Relaxed structures from a DFT study of a vacancy of W in free-standing monolayer WS2 (2H) under 4% biaxial tension

They can include metastable forms and reference structures, such as a clean host or a free molecule. Learned potentials proposed many of the starting structures, and made any amorphous part.

A slab (S72W35, charge +2), relaxed in r2SCAN+rVV10:
107
Lattice="19.7807 0 0 -9.8903 17.1306 0 0 0 19" pbc="T T F"
S 3.31 1.926 7.992
S 6.62 1.91 7.985
S 9.915 1.902 7.977
S 13.216 1.894 7.975
S 16.56 1.858 7.993
S 0.039 2.146 7.953
S 11.56 4.745 7.975
S 14.858 4.737 7.976
S -1.649 4.848 7.966
S 4.967 4.774 7.975
S 8.263 4.752 7.979
S 1.677 4.863 7.979
S -3.297 7.63 7.975
S 3.301 7.646 7.971
S 6.603 7.607 7.978
S 9.905 7.597 7.978
S 13.2 7.591 7.977
S -0.003 7.66 7.97
S 4.918 10.446 7.97
S 8.239 10.44 7.974
S 11.546 10.44 7.984
S -4.937 10.452 7.976
S -1.66 10.482 7.976
S 1.627 10.479 7.975
S 6.515 13.243 7.976
S -6.572 13.284 7.963
S -3.311 13.331 7.993
S -0.019 13.325 7.975
S 3.253 13.301 7.968
S 9.877 13.299 7.989
S 8.051 16.021 7.951
S 4.867 16.133 7.964
S -4.902 16.178 7.963
S -1.631 16.178 7.976
S 1.632 16.169 7.974
S -8.508 16.332 8.511
W 3.468 0.039 9.508
W 6.63 0.004 9.502
W 9.894 0 9.499
W 11.568 2.846 9.497
W 14.872 2.833 9.492
W 4.954 2.869 9.5
W 8.273 2.852 9.498
W -1.573 2.956 9.481
W 1.649 2.985 9.505
W -3.299 5.737 9.498
W 6.613 5.711 9.497
W 9.909 5.698 9.497
W 13.208 5.687 9.497
W 0.006 5.785 9.497
W 3.336 5.765 9.496
W 8.25 8.547 9.496
W 11.556 8.538 9.498
W -4.944 8.561 9.5
W -1.652 8.585 9.499
W 1.646 8.591 9.497
W 4.942 8.566 9.496
W -3.302 11.416 9.501
W -0.019 11.43 9.499
W 3.273 11.408 9.496
W 6.565 11.357 9.495
W 9.881 11.404 9.498
W 13.201 11.386 9.502
W 11.589 14.106 9.507
W 4.883 14.231 9.494
W 8.128 14.209 9.5
W -4.97 14.289 9.505
W -1.648 14.28 9.501
W 1.628 14.266 9.498
W 6.543 17.013 9.481
W 3.271 17.117 9.496
S -8.465 16.306 10.57
S 3.316 1.932 11.017
S 6.622 1.913 11.015
S 9.917 1.903 11.019
S 13.22 1.894 11.015
S 16.569 1.853 10.974
S 0.048 2.13 11.022
S 11.56 4.745 11.018
S 14.858 4.732 11.016
S -1.647 4.836 11.022
S 4.967 4.777 11.02
S 8.263 4.754 11.016
S 1.679 4.87 11.017
S -3.297 7.628 11.023
S 3.303 7.647 11.022
S 6.602 7.608 11.014
S 9.904 7.597 11.015
S 13.199 7.589 11.02
S -0.002 7.659 11.027
S -4.937 10.449 11.026
S 4.919 10.446 11.021
S 8.236 10.439 11.018
S 11.543 10.438 11.014
S -1.658 10.48 11.024
S 1.63 10.479 11.02
S 6.512 13.241 11.014
S -6.571 13.278 11.049
S -3.308 13.329 11.013
S -0.016 13.325 11.024
S 3.256 13.302 11.025
S 9.874 13.292 11.014
S 8.068 16.024 11.02
S 4.877 16.137 11.02
S -4.895 16.18 11.049
S -1.628 16.179 11.026
S 1.635 16.17 11.021

A slab (S72W35, charge +2, net moment 2 μB), relaxed in r2SCAN+rVV10:
107
Lattice="19.7807 0 0 -9.8903 17.1306 0 0 0 19" pbc="T T F"
S -6.564 13.279 7.95
S 16.58 1.845 8.02
S 3.298 1.949 7.991
S 6.614 1.912 7.983
S 9.911 1.903 7.979
S 13.223 1.896 7.981
S 0.029 2.156 7.969
S 11.562 4.745 7.983
S 14.862 4.733 7.986
S 4.967 4.773 7.98
S 8.261 4.754 7.982
S -1.648 4.856 7.979
S 1.676 4.869 7.98
S -3.3 7.634 7.981
S 3.302 7.646 7.976
S 6.602 7.607 7.982
S 9.903 7.597 7.981
S 13.199 7.594 7.981
S -0.003 7.663 7.976
S 4.918 10.444 7.975
S 8.237 10.439 7.977
S 11.543 10.443 7.979
S -4.94 10.455 7.974
S -1.66 10.483 7.976
S 1.628 10.478 7.977
S 6.502 13.231 7.97
S -3.302 13.326 7.984
S -0.021 13.324 7.974
S 3.25 13.298 7.971
S 9.856 13.292 7.971
S 8.039 16.004 7.952
S 4.868 16.13 7.971
S -4.894 16.177 7.954
S -1.637 16.18 7.973
S 1.627 16.17 7.974
S -8.44 16.297 8.447
W 3.471 0.046 9.499
W 6.624 0.001 9.499
W 9.89 0 9.497
W 11.567 2.843 9.498
W 14.883 2.827 9.501
W 4.962 2.876 9.503
W 8.265 2.854 9.499
W -1.558 2.972 9.497
W 1.662 3 9.516
W -3.302 5.743 9.505
W 6.612 5.71 9.5
W 9.91 5.698 9.499
W 13.21 5.691 9.501
W 0.008 5.79 9.504
W 3.331 5.766 9.5
W 8.25 8.548 9.499
W 11.551 8.545 9.498
W -4.946 8.564 9.5
W -1.654 8.592 9.502
W 1.646 8.591 9.501
W 4.945 8.564 9.5
W -3.304 11.419 9.498
W -0.018 11.43 9.499
W 3.272 11.408 9.499
W 6.561 11.361 9.499
W 9.88 11.394 9.494
W 13.2 11.392 9.496
W 11.585 14.101 9.49
W 4.879 14.227 9.495
W 8.122 14.189 9.478
W -4.954 14.28 9.496
W -1.651 14.281 9.498
W 1.622 14.266 9.497
W 6.537 16.993 9.51
W 3.265 17.118 9.494
S -8.456 16.297 10.524
S 16.58 1.849 10.986
S 3.305 1.945 11.022
S 6.617 1.91 11.017
S 9.912 1.902 11.016
S 13.22 1.892 11.014
S 11.561 4.744 11.016
S 14.859 4.732 11.019
S 4.968 4.775 11.022
S 8.262 4.754 11.017
S -1.646 4.852 11.03
S 1.682 4.881 11.029
S -3.301 7.637 11.024
S 3.303 7.647 11.025
S 6.603 7.608 11.018
S 9.904 7.598 11.016
S 13.197 7.596 11.018
S -0.003 7.666 11.029
S 4.919 10.447 11.024
S 8.24 10.442 11.018
S 11.541 10.447 11.012
S -4.942 10.458 11.023
S -1.661 10.486 11.023
S 1.629 10.48 11.022
S 6.513 13.244 11.019
S -6.569 13.282 11.038
S -3.303 13.327 11.011
S -0.02 13.326 11.021
S 3.251 13.301 11.023
S 9.852 13.301 11.002
S 8.035 16.028 11.032
S 4.857 16.127 11.022
S -4.895 16.174 11.042
S -1.636 16.18 11.022
S 1.628 16.17 11.017
S 0.048 2.168 11.05

A slab (S72W35, charge +2, net moment 4 μB), relaxed in r2SCAN+rVV10:
107
Lattice="19.7807 0 0 -9.8903 17.1306 0 0 0 19" pbc="T T F"
S 6.628 1.916 7.98
S 9.91 1.906 7.979
S 13.204 1.901 7.978
S 16.539 1.873 8.009
S 3.329 1.954 7.976
S 14.843 4.745 7.982
S -1.652 4.85 7.962
S 4.975 4.784 7.979
S 8.263 4.762 7.98
S 11.555 4.753 7.982
S 1.68 4.862 7.962
S -3.303 7.63 7.977
S 3.306 7.642 7.974
S 6.606 7.614 7.979
S 9.901 7.603 7.98
S 13.193 7.602 7.978
S -0.001 7.65 7.977
S 4.922 10.447 7.975
S 8.238 10.445 7.978
S 11.543 10.445 7.981
S -4.937 10.451 7.974
S -1.657 10.475 7.975
S 1.632 10.472 7.977
S 6.511 13.247 7.973
S -6.557 13.272 7.953
S -3.296 13.321 7.986
S -0.016 13.319 7.976
S 3.253 13.299 7.973
S 9.856 13.296 7.982
S 8.048 16.045 7.975
S 4.859 16.134 7.974
S -4.878 16.174 7.953
S -1.629 16.179 7.973
S 1.628 16.17 7.978
S 0.024 2.049 8.097
S -8.405 16.281 8.459
W 6.634 0.003 9.5
W 9.893 0.002 9.501
W 3.501 0.054 9.5
W 11.557 2.85 9.501
W 14.857 2.837 9.502
W 4.978 2.882 9.501
W 8.269 2.862 9.501
W -1.646 3.008 9.502
W 1.718 3.018 9.501
W -3.309 5.736 9.502
W 6.617 5.719 9.502
W 9.908 5.705 9.502
W 13.2 5.704 9.502
W 0.01 5.765 9.502
W 3.33 5.76 9.502
W 11.547 8.548 9.501
W -1.655 8.583 9.502
W 1.65 8.583 9.502
W 4.95 8.564 9.502
W 8.25 8.554 9.502
W 14.833 8.56 9.502
W -6.576 11.388 9.501
W -3.3 11.411 9.501
W -0.014 11.421 9.501
W 3.274 11.407 9.501
W 6.564 11.369 9.502
W 9.881 11.395 9.5
W 11.594 14.084 9.499
W 4.882 14.23 9.501
W 8.128 14.199 9.499
W -4.947 14.277 9.5
W -1.645 14.279 9.501
W 1.624 14.264 9.501
W 6.518 17.009 9.504
W 3.26 17.127 9.501
S -8.406 16.28 10.538
S 0.025 2.049 10.906
S 6.628 1.915 11.021
S 9.909 1.906 11.024
S 13.203 1.9 11.025
S 16.538 1.873 10.997
S 3.33 1.953 11.025
S 14.843 4.745 11.023
S 4.975 4.783 11.024
S 8.263 4.761 11.023
S 11.555 4.753 11.021
S -1.652 4.85 11.042
S 1.68 4.861 11.042
S -3.303 7.63 11.027
S 3.306 7.642 11.03
S 6.606 7.614 11.025
S 9.901 7.603 11.023
S 13.192 7.602 11.026
S -0.001 7.65 11.027
S 4.922 10.448 11.028
S 8.239 10.445 11.025
S 11.543 10.446 11.02
S -4.938 10.451 11.028
S -1.657 10.475 11.027
S 1.632 10.472 11.026
S 6.513 13.248 11.029
S -6.558 13.273 11.047
S -3.296 13.321 11.015
S -0.016 13.319 11.026
S 3.253 13.299 11.03
S 9.856 13.298 11.017
S 8.049 16.05 11.026
S 4.857 16.133 11.028
S -4.879 16.174 11.047
S -1.629 16.179 11.028
S 1.628 16.17 11.024

A slab (S72W35, charge +2), relaxed in r2SCAN+rVV10:
107
Lattice="19.7807 0 0 -9.8903 17.1306 0 0 0 19" pbc="T T F"
S 3.405 1.975 7.942
S -6.523 13.261 7.933
S -4.867 16.197 7.947
S 6.652 1.921 7.977
S 9.907 1.911 7.971
S 13.181 1.911 7.974
S 16.477 1.876 8.022
S -1.665 4.833 7.975
S 1.694 4.816 7.969
S 4.985 4.805 7.984
S 8.266 4.775 7.972
S 11.546 4.764 7.978
S 14.823 4.76 7.99
S -3.305 7.626 7.979
S 0.003 7.621 7.995
S 3.306 7.64 7.973
S 6.603 7.625 7.979
S 9.894 7.615 7.977
S 13.188 7.61 7.971
S -4.932 10.446 7.966
S 4.918 10.446 7.979
S 11.536 10.446 7.968
S -1.65 10.463 7.971
S 1.633 10.461 7.977
S 8.23 10.452 7.971
S 6.482 13.229 7.965
S -3.282 13.318 7.977
S -0.011 13.31 7.97
S 3.249 13.294 7.967
S 9.866 13.306 7.952
S 8.038 16.019 7.978
S 4.858 16.142 7.978
S -1.62 16.175 7.958
S 1.62 16.166 7.967
S -8.328 16.239 8.412
S -0.012 1.759 8.503
W 8.091 14.216 9.445
W 9.889 0 9.493
W 13.128 0.002 9.494
W 3.513 0.114 9.488
W 14.823 2.844 9.516
W 5.01 2.893 9.5
W 8.279 2.875 9.497
W 11.543 2.857 9.499
W 1.855 2.986 9.511
W 17.989 3.044 9.532
W 0.017 5.716 9.514
W 6.629 5.732 9.503
W 9.902 5.717 9.5
W 13.183 5.722 9.504
W 16.458 5.74 9.513
W 3.325 5.767 9.507
W -1.658 8.577 9.506
W 1.657 8.573 9.507
W 4.944 8.565 9.507
W 8.245 8.568 9.502
W 11.547 8.556 9.496
W 14.831 8.563 9.5
W -3.291 11.407 9.495
W -0.012 11.414 9.5
W 3.269 11.406 9.504
W 6.566 11.369 9.507
W 9.874 11.416 9.485
W 13.2 11.384 9.487
W 11.631 14.057 9.468
W 4.869 14.232 9.5
W -4.932 14.288 9.486
W -1.637 14.279 9.493
W 1.622 14.259 9.497
W -3.234 17.127 9.493
W 6.466 17.03 9.557
S -8.374 16.241 10.495
S 0.008 1.798 10.586
S 6.653 1.915 11.016
S 9.904 1.907 11.021
S 13.166 1.902 11.03
S 16.456 1.892 11.048
S 4.989 4.8 11.023
S 8.268 4.771 11.028
S 11.541 4.762 11.024
S 14.814 4.767 11.032
S -3.31 7.637 11.034
S 0.002 7.629 11.023
S 3.307 7.64 11.042
S 6.608 7.624 11.03
S 9.899 7.617 11.022
S 13.184 7.617 11.029
S -4.938 10.456 11.021
S -1.655 10.471 11.029
S 1.631 10.466 11.031
S 4.92 10.451 11.033
S 8.245 10.46 11.026
S 11.534 10.458 11.01
S -6.537 13.272 11.025
S -3.289 13.323 11.005
S -0.015 13.315 11.023
S 3.246 13.298 11.033
S 6.518 13.267 11.023
S 9.863 13.332 10.979
S 4.806 16.131 11.036
S 8 16.082 11.024
S -4.873 16.19 11.031
S -1.621 16.174 11.027
S 1.615 16.167 11.021
S 3.412 1.962 11.057
S 1.703 4.817 11.053
S -1.668 4.851 11.067

A slab (S72W35, charge +1, net moment 1 μB), relaxed in r2SCAN+rVV10:
107
Lattice="19.7807 0 0 -9.8903 17.1306 0 0 0 19" pbc="T T F"
S 3.307 1.946 7.987
S 6.618 1.912 7.983
S 9.912 1.904 7.976
S 13.222 1.896 7.977
S 16.576 1.85 8.015
S 0.041 2.152 7.966
S 11.562 4.746 7.978
S 14.861 4.735 7.979
S 4.968 4.777 7.977
S 8.263 4.755 7.977
S -1.645 4.853 7.977
S 1.681 4.874 7.976
S -3.298 7.636 7.975
S 3.303 7.648 7.971
S 6.603 7.607 7.977
S 9.904 7.597 7.977
S 13.2 7.594 7.976
S -0.001 7.666 7.97
S 4.917 10.445 7.971
S 8.237 10.439 7.974
S 11.545 10.443 7.979
S -4.937 10.456 7.971
S -1.658 10.485 7.973
S 1.629 10.48 7.973
S 6.506 13.236 7.972
S -6.565 13.284 7.953
S -3.304 13.33 7.984
S -0.019 13.326 7.971
S 3.251 13.3 7.967
S 9.859 13.295 7.982
S 8.048 16.016 7.958
S 4.867 16.132 7.97
S -4.897 16.18 7.953
S -1.634 16.181 7.971
S 1.628 16.171 7.973
S -8.47 16.312 8.474
W 3.471 0.046 9.503
W 6.626 0.001 9.499
W 9.892 0.002 9.497
W 11.568 2.844 9.497
W 14.883 2.83 9.498
W 4.965 2.878 9.501
W 8.268 2.856 9.498
W -1.559 2.968 9.5
W 1.664 2.997 9.504
W -3.302 5.744 9.499
W 6.614 5.711 9.498
W 9.911 5.7 9.497
W 13.21 5.692 9.497
W 0.011 5.793 9.5
W 3.332 5.77 9.5
W 8.25 8.548 9.497
W 11.553 8.542 9.496
W -4.943 8.566 9.497
W -1.652 8.593 9.499
W 1.646 8.593 9.499
W 4.945 8.566 9.498
W -6.578 11.392 9.497
W -3.302 11.419 9.497
W -0.017 11.432 9.498
W 3.271 11.41 9.497
W 6.56 11.359 9.497
W 9.881 11.395 9.495
W 11.588 14.103 9.497
W 4.88 14.227 9.496
W 8.122 14.194 9.494
W -4.957 14.286 9.498
W -1.65 14.283 9.498
W 1.624 14.266 9.496
W 6.541 16.997 9.5
W 3.265 17.12 9.495
S -8.464 16.306 10.539
S 3.309 1.947 11.018
S 6.62 1.912 11.017
S 9.914 1.904 11.019
S 13.221 1.895 11.016
S 16.575 1.85 10.985
S 0.044 2.155 11.042
S 11.562 4.745 11.016
S 14.859 4.735 11.018
S 4.969 4.779 11.022
S 8.264 4.756 11.018
S -1.645 4.853 11.024
S 1.682 4.878 11.026
S -3.299 7.637 11.022
S 3.303 7.65 11.026
S 6.604 7.608 11.018
S 9.904 7.598 11.016
S 13.199 7.595 11.018
S -0.001 7.668 11.028
S 4.918 10.446 11.024
S 8.238 10.44 11.019
S 11.544 10.443 11.013
S -4.938 10.457 11.023
S -1.658 10.486 11.023
S 1.629 10.481 11.022
S 6.509 13.238 11.021
S -6.566 13.282 11.042
S -3.303 13.329 11.011
S -0.018 13.327 11.023
S 3.251 13.301 11.026
S 9.858 13.294 11.009
S 8.047 16.018 11.036
S 4.863 16.13 11.021
S -4.894 16.178 11.047
S -1.632 16.181 11.025
S 1.629 16.171 11.019

A slab (S72W35, charge +1, net moment 3 μB), relaxed in r2SCAN+rVV10:
107
Lattice="19.7807 0 0 -9.8903 17.1306 0 0 0 19" pbc="T T F"
S 16.578 1.849 8.019
S 3.303 1.95 7.985
S 6.618 1.912 7.982
S 9.912 1.903 7.98
S 13.221 1.895 7.982
S 0.039 2.159 7.962
S 11.562 4.745 7.983
S 14.86 4.734 7.982
S 4.969 4.776 7.978
S 8.263 4.755 7.981
S -1.646 4.857 7.977
S 1.681 4.878 7.973
S -3.299 7.637 7.978
S 3.304 7.649 7.973
S 6.604 7.608 7.98
S 9.904 7.597 7.981
S 13.198 7.595 7.98
S -0.002 7.667 7.971
S 4.919 10.445 7.974
S 8.238 10.439 7.979
S 11.544 10.443 7.983
S -4.939 10.456 7.974
S -1.658 10.485 7.975
S 1.63 10.48 7.975
S 6.506 13.235 7.974
S -6.563 13.279 7.955
S -3.299 13.325 7.985
S -0.019 13.324 7.974
S 3.25 13.299 7.972
S 9.854 13.294 7.984
S 8.041 16.015 7.962
S 4.863 16.128 7.977
S -4.891 16.175 7.954
S -1.634 16.18 7.973
S 1.627 16.169 7.977
S -8.444 16.296 8.462
W 3.475 0.046 9.5
W 6.625 0 9.5
W 9.891 0 9.5
W 11.566 2.843 9.501
W 14.885 2.827 9.501
W 4.966 2.878 9.5
W 8.267 2.856 9.5
W -1.557 2.973 9.5
W 1.663 3.003 9.501
W -3.303 5.745 9.501
W 6.613 5.711 9.501
W 9.911 5.698 9.501
W 13.211 5.693 9.501
W 0.011 5.794 9.501
W 3.332 5.77 9.5
W 8.251 8.548 9.501
W 11.551 8.544 9.501
W -4.944 8.565 9.501
W -1.652 8.594 9.501
W 1.646 8.593 9.5
W 4.947 8.565 9.501
W -6.578 11.393 9.501
W -3.302 11.418 9.5
W -0.016 11.43 9.5
W 3.272 11.409 9.501
W 6.56 11.361 9.501
W 9.881 11.391 9.501
W 11.588 14.098 9.5
W 4.879 14.224 9.501
W 8.121 14.189 9.499
W -4.951 14.279 9.5
W -1.649 14.282 9.5
W 1.622 14.265 9.5
W 6.537 16.992 9.503
W 3.263 17.119 9.5
S -8.445 16.296 10.536
S 16.578 1.849 10.984
S 3.304 1.949 11.016
S 6.618 1.912 11.018
S 9.912 1.903 11.021
S 13.221 1.894 11.019
S 0.041 2.161 11.041
S 11.562 4.745 11.019
S 14.86 4.734 11.02
S 4.969 4.776 11.022
S 8.263 4.755 11.021
S -1.645 4.856 11.025
S 1.682 4.879 11.027
S -3.299 7.637 11.024
S 3.304 7.648 11.028
S 6.604 7.607 11.022
S 9.904 7.597 11.021
S 13.199 7.595 11.022
S -0.001 7.667 11.03
S 4.918 10.445 11.028
S 8.239 10.439 11.023
S 11.544 10.444 11.019
S -4.939 10.456 11.027
S -1.658 10.485 11.026
S 1.629 10.48 11.026
S 6.507 13.236 11.028
S -6.563 13.28 11.046
S -3.3 13.326 11.015
S -0.019 13.325 11.026
S 3.25 13.299 11.03
S 9.854 13.296 11.016
S 8.04 16.018 11.04
S 4.861 16.128 11.025
S -4.892 16.175 11.045
S -1.634 16.18 11.026
S 1.627 16.169 11.024

A slab (S72W35, charge +1, net moment 1 μB), relaxed in r2SCAN+rVV10:
107
Lattice="19.7807 0 0 -9.8903 17.1306 0 0 0 19" pbc="T T F"
S 3.405 1.966 7.946
S 6.651 1.917 7.982
S 9.907 1.909 7.977
S 13.175 1.904 7.974
S 16.46 1.881 7.987
S -1.667 4.841 7.955
S 1.695 4.822 7.959
S 4.985 4.802 7.982
S 8.267 4.773 7.974
S 11.545 4.764 7.978
S 14.825 4.766 7.981
S -3.304 7.636 7.972
S 0.004 7.627 7.986
S 3.307 7.643 7.967
S 6.607 7.626 7.976
S 9.898 7.617 7.978
S 13.188 7.614 7.974
S -4.929 10.452 7.972
S -1.649 10.468 7.973
S 1.634 10.466 7.974
S 4.919 10.451 7.973
S 8.236 10.458 7.974
S 11.54 10.456 7.981
S -6.532 13.267 7.955
S -3.283 13.321 7.985
S -0.01 13.313 7.974
S 3.25 13.297 7.967
S 6.506 13.254 7.975
S 9.859 13.316 7.988
S 4.84 16.139 7.975
S 8.03 16.058 7.971
S -4.867 16.188 7.959
S -1.618 16.173 7.967
S 1.62 16.166 7.974
S 0.004 1.772 8.46
S -8.355 16.249 8.463
W 9.891 -0.001 9.501
W 3.515 0.107 9.5
W 14.821 2.847 9.5
W 5.008 2.891 9.5
W 8.278 2.874 9.501
W 11.546 2.858 9.501
W 1.85 2.991 9.5
W 17.99 3.034 9.499
W -3.315 5.749 9.5
W 0.016 5.722 9.5
W 6.628 5.732 9.501
W 9.904 5.718 9.501
W 13.185 5.72 9.5
W 3.323 5.769 9.5
W -4.944 8.566 9.5
W -1.655 8.578 9.5
W 1.657 8.576 9.501
W 4.944 8.567 9.5
W 8.248 8.57 9.5
W 11.546 8.559 9.5
W -6.569 11.386 9.5
W -3.289 11.409 9.5
W -0.009 11.415 9.501
W 3.271 11.408 9.5
W 6.562 11.372 9.5
W 9.876 11.413 9.5
W 11.622 14.063 9.5
W 4.872 14.234 9.5
W 8.107 14.231 9.501
W -4.928 14.284 9.5
W -1.635 14.278 9.5
W 1.625 14.26 9.501
W 6.487 17.037 9.499
W -3.233 17.124 9.5
W 3.239 17.128 9.501
S 0.004 1.771 10.537
S -8.354 16.248 10.539
S 6.651 1.916 11.019
S 9.907 1.909 11.025
S 13.175 1.905 11.027
S 16.461 1.88 11.011
S -1.667 4.84 11.045
S 1.695 4.821 11.041
S 4.985 4.802 11.019
S 8.267 4.773 11.027
S 11.546 4.764 11.023
S 14.825 4.766 11.019
S -3.304 7.636 11.029
S 0.004 7.627 11.015
S 3.307 7.643 11.034
S 6.607 7.626 11.024
S 9.898 7.617 11.023
S 13.188 7.614 11.026
S -4.929 10.452 11.029
S -1.65 10.468 11.028
S 1.634 10.466 11.027
S 4.92 10.451 11.027
S 8.236 10.458 11.027
S 11.54 10.456 11.019
S -6.532 13.267 11.045
S -3.283 13.321 11.015
S -0.01 13.313 11.027
S 3.251 13.297 11.033
S 6.506 13.253 11.026
S 9.859 13.315 11.012
S 4.841 16.139 11.026
S 8.031 16.056 11.029
S -4.868 16.188 11.041
S -1.619 16.173 11.034
S 1.62 16.166 11.028
S 3.405 1.966 11.054

A slab (S72W35, charge +1, net moment 5 μB), relaxed in r2SCAN+rVV10:
107
Lattice="19.7807 0 0 -9.8903 17.1306 0 0 0 19" pbc="T T F"
S -6.542 13.258 7.948
S -4.864 16.164 7.947
S 3.32 1.949 7.981
S 6.621 1.912 7.978
S 9.896 1.906 7.974
S 13.174 1.906 7.977
S 16.475 1.907 7.988
S -1.667 4.846 7.959
S 4.967 4.78 7.975
S 8.252 4.76 7.975
S 11.539 4.757 7.975
S 14.825 4.766 7.977
S 1.671 4.862 7.96
S -3.304 7.635 7.971
S -0.004 7.649 7.974
S 3.302 7.642 7.97
S 6.597 7.61 7.973
S 9.892 7.601 7.976
S 13.186 7.605 7.974
S -4.931 10.447 7.971
S 4.922 10.447 7.97
S 8.233 10.437 7.975
S 11.543 10.438 7.978
S -1.65 10.475 7.971
S 1.637 10.474 7.971
S -3.285 13.315 7.984
S -0.007 13.319 7.971
S 3.262 13.307 7.974
S 6.514 13.25 7.959
S 9.861 13.278 7.981
S 4.859 16.149 7.959
S -1.624 16.175 7.97
S 1.625 16.172 7.97
S 0.011 2.013 8.138
S 8.151 16.112 8.138
S -8.389 16.261 8.465
W 3.522 0.033 9.5
W 6.64 -0.002 9.5
W 9.892 0.001 9.5
W 4.97 2.878 9.5
W 8.258 2.86 9.5
W 11.535 2.857 9.5
W 14.824 2.86 9.5
W -1.706 3.004 9.501
W 1.708 3.026 9.5
W -3.315 5.75 9.5
W 6.607 5.718 9.5
W 9.895 5.706 9.5
W 13.182 5.71 9.5
W 0 5.761 9.5
W 3.323 5.758 9.5
W 8.24 8.547 9.5
W 11.542 8.546 9.5
W -1.656 8.584 9.5
W 1.649 8.586 9.5
W 4.945 8.564 9.5
W 14.834 8.561 9.5
W -6.57 11.378 9.5
W -3.292 11.408 9.5
W -0.007 11.423 9.5
W 3.278 11.407 9.5
W 6.563 11.371 9.5
W 9.881 11.385 9.5
W 8.122 14.136 9.5
W 11.621 14.062 9.5
W 4.899 14.247 9.5
W -4.937 14.269 9.5
W -1.637 14.275 9.5
W 1.627 14.271 9.5
W 3.252 17.124 9.5
W 6.434 17.104 9.5
S -8.388 16.262 10.535
S 0.011 2.013 10.864
S 8.15 16.111 10.863
S 3.32 1.949 11.019
S 6.621 1.912 11.022
S 9.896 1.906 11.026
S 13.173 1.906 11.023
S 16.475 1.907 11.013
S -1.667 4.846 11.042
S 4.967 4.78 11.024
S 8.252 4.761 11.024
S 11.539 4.757 11.025
S 14.825 4.767 11.023
S 1.671 4.862 11.041
S -3.304 7.635 11.03
S -0.004 7.65 11.026
S 3.302 7.642 11.029
S 6.597 7.61 11.026
S 9.892 7.601 11.024
S 13.186 7.605 11.026
S -4.931 10.447 11.029
S 4.922 10.447 11.029
S 8.233 10.436 11.024
S 11.543 10.438 11.022
S -1.649 10.475 11.028
S 1.637 10.474 11.028
S 6.514 13.25 11.04
S -3.285 13.316 11.016
S -0.007 13.319 11.028
S 3.262 13.306 11.026
S 9.86 13.278 11.019
S 4.859 16.149 11.042
S -1.624 16.175 11.029
S 1.624 16.172 11.03
S -6.542 13.258 11.053
S -4.864 16.165 11.052

A slab (S72W35, charge +1, net moment 1 μB), relaxed in r2SCAN+rVV10:
107
Lattice="19.7807 0 0 -9.8903 17.1306 0 0 0 19" pbc="T T F"
S 3.24 1.885 8.006
S 6.588 1.903 7.984
S 9.889 1.908 7.981
S 13.194 1.91 7.977
S 16.527 1.863 8.011
S -0.045 2.128 7.958
S 4.947 4.749 7.973
S 1.652 4.837 7.973
S 8.242 4.756 7.981
S 11.54 4.759 7.983
S 14.837 4.752 7.987
S -1.673 4.869 7.977
S -3.303 7.633 7.981
S 3.302 7.639 7.97
S 6.598 7.612 7.979
S 9.888 7.613 7.982
S 13.183 7.608 7.982
S -0.003 7.655 7.971
S -4.927 10.45 7.972
S -1.643 10.471 7.975
S 1.642 10.473 7.975
S 4.93 10.454 7.98
S 8.244 10.473 7.985
S 11.528 10.47 7.975
S 6.509 13.249 7.978
S -6.531 13.28 7.974
S -3.261 13.304 7.971
S -0.002 13.317 7.976
S 3.261 13.302 7.972
S 9.901 13.382 8.01
S 8.073 16.03 7.965
S -8.03 16.107 7.962
S -4.838 16.143 7.976
S 4.875 16.144 7.977
S -1.629 16.173 7.98
S 1.623 16.171 7.973
W 6.636 0 9.511
W 9.89 0 9.501
W 13.143 0 9.491
W 4.927 2.844 9.498
W 14.853 2.844 9.502
W 8.238 2.855 9.502
W 11.541 2.855 9.5
W -1.6 2.97 9.461
W 1.6 2.97 9.536
W -3.32 5.747 9.512
W 3.318 5.747 9.487
W 6.591 5.707 9.496
W 9.89 5.709 9.5
W 13.188 5.707 9.504
W -0.001 5.781 9.499
W -1.65 8.583 9.503
W 1.648 8.583 9.498
W 4.945 8.564 9.499
W 8.242 8.567 9.502
W 11.536 8.567 9.498
W 14.834 8.564 9.501
W -6.573 11.382 9.489
W -3.282 11.411 9.499
W -0.001 11.42 9.501
W 3.28 11.411 9.503
W 6.571 11.382 9.511
W 9.89 11.44 9.5
W -4.885 14.24 9.5
W 4.883 14.24 9.502
W -8.119 14.259 9.54
W -1.633 14.266 9.503
W 1.632 14.266 9.5
W 8.117 14.259 9.463
W -6.518 17.031 9.458
W 6.517 17.03 9.541
S 3.251 1.863 10.988
S 6.585 1.91 11.024
S 9.891 1.908 11.021
S 13.192 1.903 11.017
S 16.541 1.885 10.992
S 0.044 2.123 11.036
S 14.832 4.748 11.027
S -1.654 4.836 11.025
S 4.941 4.752 11.013
S 8.239 4.759 11.018
S 11.537 4.757 11.02
S 1.671 4.868 11.022
S -3.304 7.638 11.03
S 3.302 7.632 11.019
S 6.596 7.609 11.019
S 9.891 7.613 11.019
S 13.181 7.612 11.021
S 0.001 7.654 11.03
S 4.926 10.449 11.029
S -4.932 10.454 11.021
S -1.644 10.473 11.027
S 1.641 10.47 11.026
S 8.251 10.47 11.025
S 11.535 10.473 11.015
S -6.51 13.248 11.023
S -3.264 13.302 11.03
S 0 13.316 11.027
S 3.259 13.303 11.031
S 6.528 13.279 11.027
S 9.877 13.38 10.992
S -8.076 16.03 11.036
S -4.877 16.145 11.025
S 4.837 16.143 11.025
S 8.025 16.104 11.042
S -1.625 16.172 11.03
S 1.628 16.173 11.022
